Relaxed structures from a DFT study of an O vacancy in amorphous Ga-Zn oxide (Ga:Zn = 5:1)

They can include metastable forms and reference structures, such as a clean host or a free molecule. Learned potentials proposed many of the starting structures, and made any amorphous part.

A periodic cell (Ga60O101Zn12), relaxed in HSE06:
173
Lattice="12.7669 0 0 0 12.7669 0 0 0 12.7669" pbc="T T T"
O 5.476 11.519 0.063
O 11.006 3.898 0.178
O 0.816 5.192 0.186
Ga 3.773 7.039 0.197
O 12.242 12.164 0.153
O 7.608 0.516 0.292
O 12.004 9.172 0.286
O 0.568 2.179 0.359
Ga 5.917 9.784 0.359
Ga 11.783 1.129 0.514
Ga 7.183 2.286 0.636
Ga 1.216 8.968 0.591
O 2.697 0.246 0.703
Ga 1.281 11.778 0.688
Zn 10.947 10.845 0.814
O 10.571 6.525 0.918
O 5.913 3.956 1.039
O 4.669 8.562 0.997
O 7.608 9.76 1.14
O 2.836 3.075 1.248
O 8.082 5.987 1.321
Zn 4.431 12.532 1.349
Zn 8.288 11.825 1.399
O 3.059 6.079 1.599
Ga 1.771 1.57 1.72
Ga 11.47 7.987 1.732
O 0.566 7.625 1.803
Ga 4.522 3.047 1.903
O 1.699 10.282 1.866
Ga 11.226 3.62 1.974
Ga 1.116 5.858 1.952
O 0.715 0.076 2.242
O 5.204 1.384 2.195
O 11.102 1.788 2.159
O 10.175 9.361 2.224
Ga 6.681 5.247 2.257
O 7.895 2.221 2.398
O 12.755 4.327 2.624
Ga 9.637 6.146 2.6
O 10.079 11.956 2.629
Ga 8.177 8.899 2.701
Ga 4.891 8.209 2.812
O 9.835 4.345 2.933
O 5.361 6.431 2.856
O 4.368 11.342 3.008
O 7.166 12.124 3.028
Ga 6.718 1.102 3.262
O 11.225 7.009 3.331
Ga 2.771 10.466 3.349
Ga 3.679 5.627 3.366
O 6.328 9.158 3.36
Ga 10.444 0.75 3.579
O 1.585 2.068 3.641
O 4.342 3.893 3.55
O 8.498 7.264 3.566
O 1.804 5.475 3.687
Ga 6.005 10.923 3.747
O 7.034 4.3 3.806
O 3.42 8.765 3.78
Ga 10.271 10.515 3.828
Ga 8.64 3.31 3.94
Ga 0.933 0.33 4.007
Ga 0.791 3.709 4.221
O 8.675 9.656 4.425
O 11.982 0.452 4.628
O 1.87 11.608 4.62
O 9.207 1.618 4.654
O 11.751 9.777 4.706
Ga 11.813 7.898 4.793
O 6.257 1.743 4.93
Ga 5.568 3.529 4.912
O 3.717 6.324 5.16
O 11.994 3.161 5.253
Ga 8.745 7.972 5.389
O 6.53 11.067 5.512
O 10.028 11.554 5.468
O 9.134 4.133 5.625
Ga 1.888 6.107 5.572
O 0.534 7.301 5.585
Zn 3.647 8.356 5.739
O 1.627 4.292 5.859
O 10.439 7.503 5.999
O 3.726 10.286 6.142
Ga 8.382 10.974 6.131
Ga 12.126 1.451 6.205
O 4.16 2.564 6.225
O 7.44 7.075 6.287
Ga 11.677 10.889 6.336
Ga 10.738 3.874 6.39
O 6.109 4.432 6.403
Ga 2.108 11.078 6.422
Zn 7.914 5.216 6.599
Zn 5.123 6.02 6.563
Zn 8.634 1.394 6.693
Ga 5.562 1.473 6.711
O 1.167 1.609 6.711
Ga 2.46 2.938 6.821
O 0.676 10.014 6.846
Ga 5.265 10.96 6.815
O 5.012 7.92 7.08
O 8.399 9.324 7.061
O 2.385 7.53 7.246
O 12.213 12.519 7.165
O 10.611 2.07 7.282
O 8.132 12.317 7.419
O 5.034 12.657 7.47
O 7.005 2.079 7.64
O 11.159 5.144 7.643
Ga 6.755 8.354 7.576
Ga 11.282 7.04 7.667
Ga 0.686 8.283 7.658
O 2.451 12.28 7.75
O 10.874 10.295 7.889
O 6.043 10.094 8.229
Ga 0.888 0.294 8.279
O 2.49 3.613 8.514
O 8.099 4.887 8.542
O 4.609 5.703 8.455
Zn 6.548 3.726 8.567
Ga 3.678 7.305 8.592
Ga 9.528 9.313 8.719
O 9.83 7.452 8.863
Ga 3.935 12.461 9.017
Ga 10.988 1.559 9.134
Ga 7.494 11.864 9.094
O 7.093 7.592 9.209
O 0.055 1.63 9.253
Zn 10.939 4.55 9.441
Ga 11.556 11.17 9.409
Ga 3.57 4.673 9.579
Ga 8.447 6.335 9.562
O 1.261 8.747 9.573
O 0.542 11.621 9.582
Zn 1.075 3.199 9.722
O 8.39 10.359 9.715
O 3.42 1.172 9.823
O 2.521 6.22 9.846
O 3.462 10.819 9.789
O 10.532 12.665 9.808
O 10.056 2.889 9.921
O 4.492 8.281 9.931
Ga 5.172 10.028 9.949
O 5.753 11.895 10.029
O 5.235 3.744 10.165
O 10.934 9.709 10.295
Ga 1.734 10.402 10.298
O 7.875 0.288 10.488
O 12.57 4.365 10.493
Ga 1.359 7.27 10.724
Ga 6.004 7.423 10.754
Ga 4.243 2.292 10.93
O 9.997 5.358 11.133
O 2.767 3.506 11.173
O 7.506 6.198 11.242
O 12.353 7.019 11.252
Ga 9.442 0.029 11.393
O 6.338 9.241 11.393
Ga 11.198 8.429 11.504
Zn 8.458 9.755 11.59
Ga 6.355 0.041 11.688
Ga 9.726 3.23 11.718
Zn 6.316 4.614 11.759
O 5.009 6.278 11.878
O 9.418 8.104 11.863
Ga 11.912 5.277 11.975
O 5.463 1.64 12.106
O 1.547 10.433 12.118
O 10.294 1.433 12.213
O 7.955 3.407 12.173
O 2.247 7.824 12.273
Ga 9.011 6.381 12.463
O 9.388 11.292 12.467
Ga 1.673 3.621 12.637

A periodic cell (Ga60O101Zn12), relaxed in r2SCAN:
173
Lattice="12.7669 0 0 0 12.7669 0 0 0 12.7669" pbc="T T T"
O 7.928 0.34 0.084
O 5.752 1.695 0.059
O 0.718 2.203 0.089
Ga 3.692 7.144 0.144
Ga 11.871 1.276 0.235
O 5.453 11.598 0.166
O 11.942 9.296 0.282
Ga 5.862 9.827 0.337
Ga 1.129 9.018 0.517
Ga 7.519 2.068 0.626
Ga 1.385 11.744 0.552
O 12.405 12.329 0.601
O 3.375 2.852 0.806
Zn 10.946 10.968 0.81
O 10.545 6.555 0.905
O 4.661 8.548 0.999
O 2.579 0.204 1.142
O 7.572 9.767 1.126
O 5.985 4.196 1.15
O 8.036 6.216 1.414
Zn 8.247 11.702 1.354
Ga 1.946 1.901 1.502
O 3.079 6.108 1.517
Zn 4.521 12.631 1.541
Ga 1.121 5.889 1.727
O 0.526 7.668 1.714
Ga 11.433 8.022 1.724
O 11.177 1.917 1.834
Ga 11.186 3.769 1.78
O 1.645 10.333 1.784
Ga 4.848 2.969 1.929
O 0.046 4.355 2.268
O 10.089 9.316 2.266
O 7.991 2.03 2.414
Ga 6.736 5.317 2.407
O 10.062 11.922 2.462
Ga 9.627 6.191 2.639
O 5.161 1.33 2.689
O 9.746 4.354 2.742
Ga 8.136 8.867 2.715
Ga 4.799 8.221 2.836
O 4.352 11.265 2.974
O 7.193 12.043 3.049
Ga 10.556 0.835 3.138
O 5.384 6.465 3.058
O 1.423 2.07 3.273
Ga 3.642 5.558 3.267
O 11.249 6.977 3.321
Ga 2.685 10.539 3.34
O 6.296 9.111 3.383
Ga 6.831 1.026 3.454
O 4.309 3.831 3.524
O 1.734 5.533 3.525
O 8.505 7.271 3.677
O 7.045 4.127 3.792
O 3.321 8.814 3.775
Ga 10.18 10.588 3.818
Ga 5.96 10.884 3.753
Ga 8.738 3.288 3.964
Ga 0.643 3.802 3.984
O 11.923 0.329 4.312
O 9.51 1.578 4.447
Ga 0.975 0.686 4.525
O 8.615 9.71 4.453
O 1.779 11.709 4.496
O 11.827 3.267 4.699
O 11.604 9.731 4.704
Ga 11.788 7.829 4.818
Ga 5.43 3.341 5.008
O 3.68 6.347 5
O 6.442 1.655 5.189
Ga 1.868 6.075 5.448
O 9.778 11.734 5.418
Ga 8.749 8.014 5.455
O 6.364 11.108 5.534
O 9.203 4.151 5.577
O 1.51 4.274 5.611
O 0.51 7.283 5.643
Zn 5.561 6.347 5.672
Zn 3.574 8.36 5.748
Ga 10.735 0.57 5.842
O 10.44 7.44 6.062
Ga 8.201 10.995 6.106
O 1.374 1.443 6.156
Ga 10.854 3.581 6.188
O 6.083 4.601 6.207
O 3.609 10.265 6.174
O 7.437 7.004 6.26
Ga 11.908 10.603 6.338
O 4.162 2.866 6.381
Ga 2.052 11.254 6.455
Ga 2.346 2.963 6.622
Zn 7.936 5.06 6.667
O 0.767 9.778 6.744
Ga 5.104 10.977 6.893
O 12.043 12.369 6.882
Ga 6.399 0.964 6.96
O 5.033 7.697 7.013
O 8.338 9.304 7.018
O 10.478 1.917 7.093
O 2.497 7.278 7.159
O 7.727 12.382 7.401
O 11.367 4.748 7.508
Ga 10.984 6.533 7.632
Ga 0.935 8.165 7.632
Ga 6.728 8.265 7.619
O 4.959 12.68 7.594
O 10.79 10.232 7.732
Ga 0.994 0.228 7.826
Zn 5.228 3.818 7.834
O 6.55 2.36 8.105
O 1.935 3.806 8.201
O 5.96 9.961 8.154
O 12.644 6.854 8.353
Ga 3.823 6.988 8.441
O 8.131 4.833 8.572
Zn 0.371 4.854 8.579
Ga 9.569 9.206 8.674
O 2.548 0.88 8.777
O 4.657 5.367 8.807
O 9.767 7.336 8.792
O 0.02 1.565 8.864
Ga 10.982 1.568 8.9
Zn 8.136 2.928 8.899
O 7.134 7.484 9.234
Ga 11.47 11.229 9.223
Ga 7.474 11.789 9.157
O 0.481 11.611 9.313
Ga 4.029 12.742 9.304
Zn 1.679 2.417 9.496
O 1.389 8.79 9.454
O 8.404 10.286 9.637
O 3.437 10.942 9.61
O 10.408 12.674 9.631
O 9.83 2.774 9.715
Ga 8.515 6.197 9.698
O 4.47 8.17 9.76
Ga 5.054 9.945 9.839
O 2.429 6.138 9.871
O 10.988 9.675 10.097
Ga 1.701 10.497 10.092
O 5.86 11.631 10.115
O 7.763 0.437 10.358
Ga 3.802 4.951 10.423
O 12.647 4.295 10.478
Ga 1.322 7.351 10.631
Ga 5.968 7.372 10.712
O 4.462 0.835 10.88
O 2.634 3.367 11.003
O 5.147 3.75 10.954
O 9.843 5.439 11.115
O 12.3 7.188 11.206
Ga 9.321 0.065 11.337
O 7.395 6.196 11.375
O 6.239 9.171 11.397
Ga 9.84 3.311 11.489
Ga 11.134 8.584 11.484
Zn 8.362 9.764 11.538
Ga 6.151 0.126 11.637
Ga 11.752 5.466 11.7
O 4.708 6.279 11.681
Ga 4.23 2.413 11.818
O 9.373 8.149 11.808
O 10.441 1.449 11.917
Ga 1.043 3.776 11.86
O 1.484 10.527 11.946
Zn 6.527 4.534 12.021
O 2.204 7.96 12.192
O 8.161 3.348 12.252
O 9.54 11.206 12.259
Ga 8.948 6.478 12.53
O 11.137 3.931 12.706
O 0.8 5.377 12.695

A periodic cell (Ga60O101Zn12), relaxed in HSE06:
173
Lattice="12.7669 0 0 0 12.7669 0 0 0 12.7669" pbc="T T T"
O 0.749 2.226 0.113
Ga 3.701 7.161 0.149
Ga 11.908 1.292 0.233
O 5.551 11.614 0.154
O 8.38 0.489 0.31
O 11.943 9.289 0.285
Ga 5.897 9.822 0.318
Ga 1.122 9.017 0.527
Ga 1.389 11.735 0.549
Ga 7.582 2.079 0.645
O 12.425 12.344 0.621
O 3.434 2.805 0.802
Zn 10.962 10.972 0.836
O 10.537 6.565 0.913
O 4.677 8.57 0.988
O 2.601 0.187 1.11
O 7.59 9.784 1.128
O 6.003 4.175 1.157
O 8.038 6.204 1.403
Zn 8.27 11.714 1.393
Ga 1.983 1.879 1.497
O 3.077 6.112 1.503
Zn 4.542 12.617 1.526
Ga 1.117 5.894 1.725
O 0.519 7.668 1.717
Ga 11.428 8.023 1.729
O 11.155 1.919 1.806
Ga 11.184 3.773 1.777
O 1.659 10.331 1.781
Ga 4.863 2.99 1.964
O 0.038 4.364 2.279
O 10.098 9.314 2.283
Ga 6.735 5.328 2.403
O 7.896 2.135 2.479
O 10.107 11.9 2.502
Ga 9.626 6.194 2.633
O 5.156 1.33 2.661
O 9.756 4.362 2.749
Ga 8.16 8.881 2.712
Ga 4.813 8.242 2.824
O 5.369 6.481 3.014
O 4.369 11.259 2.958
Ga 10.579 0.833 3.128
O 7.182 12.071 3.053
O 1.436 2.056 3.257
Ga 3.643 5.578 3.253
O 11.242 6.987 3.325
Ga 2.7 10.543 3.335
O 6.311 9.125 3.369
Ga 6.805 1.041 3.47
O 4.316 3.85 3.535
O 1.744 5.532 3.507
O 8.508 7.282 3.66
O 7.044 4.214 3.835
O 3.343 8.828 3.768
Ga 5.975 10.889 3.75
Ga 8.717 3.297 3.948
Ga 10.187 10.588 3.85
Ga 0.643 3.788 3.974
O 11.934 0.34 4.312
O 9.524 1.582 4.421
Ga 0.984 0.678 4.524
O 8.617 9.712 4.453
O 1.793 11.708 4.484
O 11.842 3.261 4.713
O 11.596 9.728 4.738
Ga 11.783 7.825 4.824
Ga 5.415 3.354 5.031
O 3.673 6.363 4.983
O 6.411 1.663 5.202
Ga 1.863 6.072 5.419
Ga 8.739 8.023 5.44
O 9.75 11.745 5.431
O 6.37 11.127 5.531
O 9.191 4.12 5.575
O 1.532 4.27 5.579
O 0.512 7.276 5.626
Zn 5.542 6.334 5.681
Ga 10.73 0.568 5.83
Zn 3.565 8.359 5.759
O 1.378 1.435 6.149
O 10.424 7.435 6.053
Ga 8.194 11.004 6.135
Ga 10.842 3.562 6.181
O 6.067 4.598 6.236
O 7.42 7.022 6.233
O 3.605 10.266 6.166
O 4.143 2.874 6.388
Ga 11.914 10.591 6.371
Ga 2.045 11.248 6.456
Ga 2.326 2.959 6.616
Zn 7.93 5.085 6.62
O 0.762 9.756 6.763
Ga 5.1 10.983 6.875
O 12.034 12.364 6.864
Ga 6.366 0.961 6.972
O 5.019 7.668 7.021
O 8.321 9.304 7.013
O 10.473 1.903 7.09
O 2.49 7.265 7.165
O 7.686 12.378 7.444
O 11.341 4.745 7.491
Ga 10.965 6.528 7.619
Ga 0.935 8.147 7.647
Ga 6.712 8.253 7.611
O 4.909 12.686 7.553
O 10.761 10.248 7.739
Ga 0.96 0.222 7.826
Zn 5.21 3.8 7.847
O 6.538 2.339 8.133
O 5.921 9.935 8.122
O 1.884 3.788 8.187
O 12.622 6.845 8.332
Ga 3.811 6.962 8.446
O 8.146 4.877 8.532
Zn 0.327 4.839 8.575
Ga 9.553 9.198 8.662
O 2.512 0.867 8.776
Zn 8.139 2.994 8.834
O 4.63 5.34 8.824
O 9.756 7.337 8.777
Ga 10.95 1.545 8.913
O 12.754 1.543 8.873
O 7.121 7.479 9.225
Ga 11.419 11.23 9.246
Ga 7.481 11.782 9.199
O 0.431 11.594 9.32
Ga 3.985 12.715 9.275
Zn 1.659 2.411 9.492
O 1.37 8.775 9.466
O 8.37 10.252 9.627
O 3.392 10.924 9.605
O 10.33 12.66 9.617
O 9.79 2.763 9.7
Ga 8.513 6.209 9.694
O 4.462 8.154 9.749
Ga 5.014 9.929 9.795
O 2.433 6.138 9.898
O 5.775 11.654 10.01
O 10.963 9.655 10.09
Ga 1.658 10.489 10.091
O 12.649 4.29 10.489
Ga 3.805 4.954 10.454
O 7.721 0.285 10.562
Ga 1.332 7.349 10.653
Ga 5.968 7.382 10.707
O 4.381 0.828 10.874
O 2.641 3.372 11.008
O 5.152 3.755 10.992
O 9.852 5.447 11.104
O 12.307 7.187 11.213
Ga 9.372 0.087 11.447
O 7.401 6.2 11.363
O 6.216 9.189 11.369
Ga 6.036 0.099 11.549
Ga 9.87 3.308 11.471
Ga 11.137 8.58 11.487
Zn 8.412 9.771 11.528
Ga 11.756 5.468 11.698
O 4.712 6.298 11.684
O 10.611 1.476 11.774
Ga 4.255 2.405 11.828
O 9.38 8.136 11.809
Ga 1.054 3.786 11.862
O 1.468 10.523 11.945
Zn 6.567 4.52 12.026
O 2.205 7.969 12.208
O 9.596 11.173 12.245
O 8.208 3.369 12.268
Ga 8.956 6.468 12.525
O 5.871 1.618 12.742
O 11.136 3.953 12.71
O 0.799 5.377 12.701
